Relaxed surfaces of Hf5In5Ru8 (I4/m)

Miller indices refer to the conventional cell with roughly a = 10.2 Å, c = 6.4 Å. A slab's termination, or an adsorbate's site, needn't be the most stable one. Unless it was free, the lattice is the bulk crystal's, which may come from another functional.

A (110) slab (10 Hf, 10 In and 16 Ru atoms), relaxed in r2SCAN:
36
Lattice="6.3302 0 0 3.1651 7.1722 0 0 0 27.9286" pbc="T T F"
In 3.165 5.732 7.447
Hf 6.33 5.908 7.695
Ru 1.525 0.611 8.312
Ru 4.805 0.611 8.312
In 6.33 2.87 8.719
Hf 3.165 2.794 8.996
Ru 4.76 4.979 9.622
Ru 7.901 4.979 9.622
In 3.165 0.012 10.426
Hf 3.165 7.171 10.411
Ru 1.574 2.208 11.052
Ru 4.756 2.208 11.052
Hf 6.33 4.321 11.739
In 3.165 4.302 11.889
Ru 4.749 6.484 12.566
Ru 7.912 6.484 12.566
Hf 3.165 1.392 13.216
In 6.33 1.537 13.259
In 6.33 5.635 14.67
Hf 3.165 5.78 14.712
Ru 1.582 0.688 15.362
Ru 4.749 0.688 15.362
In 3.165 2.871 16.039
Hf 6.33 2.851 16.19
Ru 4.756 4.964 16.876
Ru 7.904 4.964 16.876
Hf 3.165 0.001 17.518
In 3.165 7.16 17.502
Ru 1.57 2.193 18.306
Ru 4.76 2.193 18.306
Hf 3.165 4.378 18.933
In 6.33 4.302 19.21
Ru 4.805 6.561 19.616
Ru 7.855 6.561 19.616
Hf 6.33 1.264 20.234
In 3.165 1.44 20.481

A (210) slab (25 Hf, 25 In and 40 Ru atoms), relaxed in r2SCAN:
90
Lattice="6.3302 0 0 0 22.6804 0 0 0 24.2526" pbc="T T F"
In 0 2.138 6.948
In 0 16.013 7.259
In 0 11.486 7.352
In 0 20.514 7.352
Hf 3.165 2.118 7.547
Hf 3.165 11.716 7.545
In 0 6.459 7.576
Ru 1.532 13.724 7.588
Ru 4.798 13.724 7.588
Hf 3.165 16.064 7.692
Ru 1.525 0.08 7.802
Ru 4.805 0.08 7.802
Hf 3.165 6.177 7.767
Ru 1.498 18.262 7.803
Ru 4.832 18.262 7.803
Hf 3.165 20.513 7.787
Ru 1.506 4.202 7.924
Ru 4.824 4.202 7.924
In 3.165 8.977 9.519
Ru 1.6 11.319 9.624
Ru 4.73 11.319 9.624
Hf 0 8.998 9.69
Ru 1.606 6.625 9.819
Ru 4.724 6.625 9.819
Hf 0 13.677 9.756
In 3.165 13.698 9.784
Ru 1.572 15.971 9.791
Ru 4.758 15.971 9.791
Hf 0 18.233 9.892
Ru 1.578 20.535 9.904
Ru 4.752 20.535 9.904
Hf 0 0.05 9.96
In 3.165 0.211 9.995
In 3.165 18.229 10.02
In 3.165 4.23 10.112
Hf 0 4.441 10.111
Hf 3.165 11.343 11.804
Ru 1.581 9.077 11.859
Ru 4.749 9.077 11.859
In 0 11.366 11.947
Ru 1.584 13.647 12.03
Ru 4.746 13.647 12.03
In 0 6.804 12.126
Hf 3.165 6.804 12.126
Hf 3.165 15.832 12.068
In 0 15.937 12.065
In 0 20.351 12.188
Hf 3.165 20.456 12.184
Ru 1.584 22.641 12.222
Ru 4.746 22.641 12.222
In 0 2.243 12.305
Hf 3.165 2.265 12.449
Ru 1.581 4.532 12.394
Ru 4.749 4.532 12.394
Hf 0 9.167 14.141
In 3.165 9.378 14.141
In 3.165 18.06 14.233
In 3.165 13.398 14.257
Hf 0 13.558 14.293
Ru 1.578 15.753 14.348
Ru 4.752 15.753 14.348
Ru 1.606 6.983 14.434
Ru 4.724 6.983 14.434
Hf 0 18.055 14.361
Ru 1.572 20.318 14.461
Ru 4.758 20.318 14.461
Hf 0 22.612 14.497
In 3.165 22.59 14.469
Ru 1.6 2.289 14.628
Ru 4.73 2.289 14.628
Hf 0 4.61 14.563
In 3.165 4.631 14.733
Ru 1.506 9.406 16.329
Ru 4.824 9.406 16.329
Ru 1.498 18.026 16.45
Ru 4.832 18.026 16.45
Hf 3.165 7.431 16.486
Ru 1.525 13.529 16.45
Ru 4.805 13.529 16.45
Hf 3.165 15.776 16.466
Hf 3.165 20.225 16.561
Hf 3.165 1.892 16.708
In 0 7.149 16.677
Hf 3.165 11.49 16.706
Ru 1.532 22.564 16.665
Ru 4.798 22.564 16.665
In 0 2.122 16.901
In 0 15.775 16.9
In 0 20.276 16.994
In 0 11.471 17.305

A (100) slab (30 Hf, 30 In and 48 Ru atoms), relaxed in r2SCAN:
108
Lattice="6.3302 0 0 0 20.2859 0 0 0 30.2145" pbc="T T F"
In 3.165 20.283 7.393
Hf 0 20.222 7.744
In 0 3.172 8.429
In 0 13.124 8.43
Hf 3.165 3.085 8.669
Hf 3.165 12.955 8.725
Ru 1.646 18.441 8.653
Ru 4.685 18.441 8.653
Ru 1.519 8.408 8.855
Ru 4.811 8.408 8.855
In 3.165 6.224 9.345
In 3.165 16.19 9.267
Ru 1.588 1.124 9.475
Ru 4.742 1.124 9.475
Hf 0 16.357 9.52
Hf 0 6.33 9.614
Ru 1.489 11.139 9.581
Ru 4.841 11.139 9.581
Ru 1.592 14.166 10.43
Ru 4.738 14.166 10.43
Ru 1.594 4.114 10.471
Ru 4.736 4.114 10.471
Hf 3.165 19.314 10.543
Hf 3.165 9.16 10.622
In 0 19.387 10.704
In 0 9.249 10.928
Hf 0 2.181 11.517
Hf 0 12.254 11.543
Ru 1.587 17.224 11.453
Ru 4.743 17.224 11.453
In 3.165 2.034 11.62
Ru 1.597 7.113 11.564
Ru 4.734 7.113 11.564
In 3.165 12.102 11.621
In 0 15.21 12.508
Hf 3.165 15.216 12.512
In 0 5.102 12.586
Hf 3.165 5.105 12.595
In 3.165 18.326 13.492
Ru 1.571 3.066 13.622
Ru 4.759 3.066 13.622
In 3.165 8.194 13.604
Ru 1.578 13.193 13.611
Ru 4.753 13.193 13.611
Hf 0 18.191 13.567
Hf 0 8.055 13.707
In 0 0.958 14.495
In 0 11.094 14.536
Ru 1.582 16.254 14.536
Ru 4.748 16.254 14.536
Hf 3.165 1.038 14.637
Ru 1.586 6.122 14.636
Ru 4.744 6.122 14.636
Hf 3.165 11.18 14.68
Hf 0 14.178 15.535
Hf 0 4.033 15.577
Ru 1.579 19.236 15.579
Ru 4.751 19.236 15.579
In 3.165 4.113 15.72
Ru 1.583 9.104 15.678
Ru 4.747 9.104 15.678
In 3.165 14.264 15.679
Hf 3.165 17.302 16.508
Ru 1.594 2.005 16.592
Ru 4.736 2.005 16.592
Hf 3.165 7.166 16.648
Ru 1.588 12.164 16.604
Ru 4.743 12.164 16.604
In 0 17.163 16.61
In 0 7.032 16.722
Hf 0 20.253 17.619
In 3.165 20.255 17.628
Hf 0 10.141 17.702
In 3.165 10.148 17.707
In 0 3.037 18.594
In 0 13.255 18.593
Hf 3.165 2.891 18.698
Hf 3.165 13.103 18.671
Ru 1.569 18.245 18.65
Ru 4.762 18.245 18.65
Ru 1.578 8.133 18.761
Ru 4.752 8.133 18.761
In 3.165 16.108 19.286
In 3.165 5.97 19.511
Hf 0 16.197 19.593
Ru 1.571 0.957 19.743
Ru 4.759 0.957 19.743
Hf 0 6.044 19.672
Ru 1.573 11.191 19.784
Ru 4.757 11.191 19.784
Ru 1.676 14.219 20.633
Ru 4.654 14.219 20.633
Hf 3.165 19.028 20.601
Ru 1.577 3.948 20.74
Ru 4.753 3.948 20.74
Hf 3.165 9 20.694
In 0 9.167 20.948
In 0 19.133 20.869
Ru 1.646 16.949 21.36
Ru 4.684 16.949 21.36
Hf 0 1.986 21.546
Hf 0 12.403 21.489
Ru 1.52 6.916 21.562
Ru 4.811 6.916 21.562
In 3.165 1.9 21.786
In 3.165 12.233 21.784
Hf 3.165 5.135 22.47
In 0 5.075 22.821

A (132) slab (25 Hf, 25 In and 40 Ru atoms), relaxed in r2SCAN:
90
Lattice="7.8395 0 0 -2.7281 18.4368 0 0 0 24.1213" pbc="T T F"
In 1.259 13.041 7.215
In 1.348 1.891 7.431
In 3.951 5.651 7.373
In 6.449 9.303 7.43
In 3.951 16.71 7.398
Ru 6.588 6.579 7.645
Hf 4.141 0.144 7.705
Ru 6.556 1.037 7.69
Ru 3.889 2.868 7.7
Hf 6.541 3.758 7.699
Ru 1.414 4.636 7.686
Hf 1.234 7.425 7.714
Ru 1.181 10.334 7.724
Hf 3.82 11.35 7.704
Ru -1.314 12.06 7.675
Ru 3.849 13.936 7.659
Hf -1.336 14.733 7.685
Ru 1.365 15.76 7.666
Hf 0.014 0.083 9.819
Ru -0.031 2.828 9.84
Hf 2.593 3.773 9.798
Ru 5.215 4.719 9.783
In 0.007 5.592 9.846
Ru 2.64 6.493 9.797
Hf 5.255 7.4 9.813
Ru 0.029 8.373 9.796
In 2.708 9.272 9.757
Hf -0.011 11.145 9.798
Ru 2.542 12.052 9.81
Ru -0.059 13.926 9.772
Hf 2.543 14.82 9.8
Ru 5.209 15.716 9.787
In -0.069 16.758 9.754
Ru 2.583 17.628 9.785
In 5.139 1.939 9.939
In 5.194 12.904 9.906
Ru 6.582 0.96 12.031
In 1.417 1.84 12.015
In -1.369 9.321 12.006
Ru 1.295 10.182 12.024
Hf -1.394 14.831 12.002
Hf 6.584 3.725 12.053
Ru 1.26 4.617 12.097
In 3.925 5.477 12.115
Ru 6.489 6.513 12.053
Hf 1.278 7.399 12.061
Ru 3.907 8.286 12.068
Hf 3.812 11.074 12.068
In 1.139 12.959 12.106
Ru 3.813 13.838 12.09
Ru 1.205 15.734 12.058
In 3.834 16.618 12.061
Ru -1.378 17.501 12.063
Hf 1.221 18.405 12.119
In 5.202 1.895 14.215
In 5.256 12.859 14.183
Ru 2.615 0.872 14.349
Ru 0.014 2.746 14.311
Hf 2.567 3.654 14.323
Ru 2.527 6.425 14.326
Hf 5.14 7.398 14.308
Ru -0.084 8.305 14.324
In 2.549 9.207 14.275
Ru 5.18 10.08 14.339
Hf -0.038 11.025 14.324
Ru 2.586 11.97 14.281
Hf 2.542 14.716 14.303
Ru 5.084 15.607 14.337
Ru 2.459 17.52 14.335
Hf -2.715 18.415 14.321
In -0.153 5.527 14.365
In -0.103 16.477 14.367
Hf 3.891 0.066 16.436
Ru 3.869 2.739 16.446
Hf 6.576 3.448 16.418
Ru 1.374 4.464 16.397
Hf 1.321 7.374 16.408
Ru 1.142 10.162 16.435
Hf 3.855 11.041 16.422
Ru -1.333 11.93 16.421
Ru 3.84 13.761 16.431
Hf -1.585 14.655 16.416
Ru 6.546 0.863 16.462
Ru 3.807 8.219 16.476
Ru -1.537 17.475 16.455
In 3.946 5.495 16.691
In 6.444 9.148 16.749
In 1.207 12.908 16.691
In 3.716 16.525 16.723
In 1.297 1.758 16.906

A (110) slab with CO added as an adsorbate (1 C, 10 Hf, 10 In, 1 O and 16 Ru atoms), relaxed in r2SCAN with the first 18 atoms held:
38
Lattice="6.3302 0 0 3.1651 7.1722 0 0 0 27.9286" pbc="T T F"
In 3.165 5.732 6.197
Hf 6.33 5.908 6.445
Ru 1.525 0.611 7.062
Ru 4.805 0.611 7.062
In 6.33 2.87 7.469
Hf 3.165 2.794 7.746
Ru 4.76 4.979 8.372
Ru 7.901 4.979 8.372
In 3.165 0.012 9.176
Hf 3.165 7.171 9.161
Ru 1.574 2.208 9.802
Ru 4.756 2.208 9.802
Hf 6.33 4.321 10.489
In 3.165 4.302 10.639
Ru 4.749 6.484 11.316
Ru 7.912 6.484 11.316
Hf 3.165 1.392 11.966
In 6.33 1.537 12.009
In 6.328 5.634 13.424
Hf 3.169 5.787 13.463
Ru 1.577 0.687 14.117
Ru 4.745 0.688 14.119
In 3.157 2.87 14.79
Hf 6.324 2.841 14.932
Ru 4.755 4.976 15.637
Ru 7.914 4.966 15.624
Hf 3.188 0.002 16.27
In 3.166 7.156 16.272
Ru 4.755 2.194 17.035
Ru 1.554 2.175 17.051
Hf 3.14 4.351 17.702
In 6.306 4.336 17.895
Ru 7.829 6.569 18.394
Ru 4.644 6.491 18.568
Hf 6.247 1.326 19.01
In 3.115 1.43 19.197
C 4.408 5.668 20.216
O 4.237 5.148 21.243

A (110) slab with CO added as an adsorbate (1 C, 10 Hf, 10 In, 1 O and 16 Ru atoms), relaxed in r2SCAN with the first 18 atoms held:
38
Lattice="6.3302 0 0 3.1651 7.1722 0 0 0 27.9286" pbc="T T F"
In 3.165 5.732 6.197
Hf 6.33 5.908 6.445
Ru 1.525 0.611 7.062
Ru 4.805 0.611 7.062
In 6.33 2.87 7.469
Hf 3.165 2.794 7.746
Ru 4.76 4.979 8.372
Ru 7.901 4.979 8.372
In 3.165 0.012 9.176
Hf 3.165 7.171 9.161
Ru 1.574 2.208 9.802
Ru 4.756 2.208 9.802
Hf 6.33 4.321 10.489
In 3.165 4.302 10.639
Ru 4.749 6.484 11.316
Ru 7.912 6.484 11.316
Hf 3.165 1.392 11.966
In 6.33 1.537 12.009
In 6.33 5.632 13.424
Hf 3.165 5.78 13.467
Ru 1.58 0.685 14.124
Ru 4.749 0.686 14.123
In 3.165 2.876 14.788
Hf 6.33 2.854 14.927
Ru 4.757 4.968 15.639
Ru 7.904 4.968 15.639
Hf 3.164 0.014 16.228
In 3.165 7.156 16.273
Ru 1.564 2.189 17.048
Ru 4.768 2.19 17.048
Hf 3.166 4.295 17.687
In 6.333 4.356 17.955
Ru 4.747 6.555 18.475
Ru 7.921 6.553 18.478
Hf 6.333 1.429 19.014
In 3.168 1.44 19.232
C 3.162 5.978 19.659
O 3.178 5.542 20.774
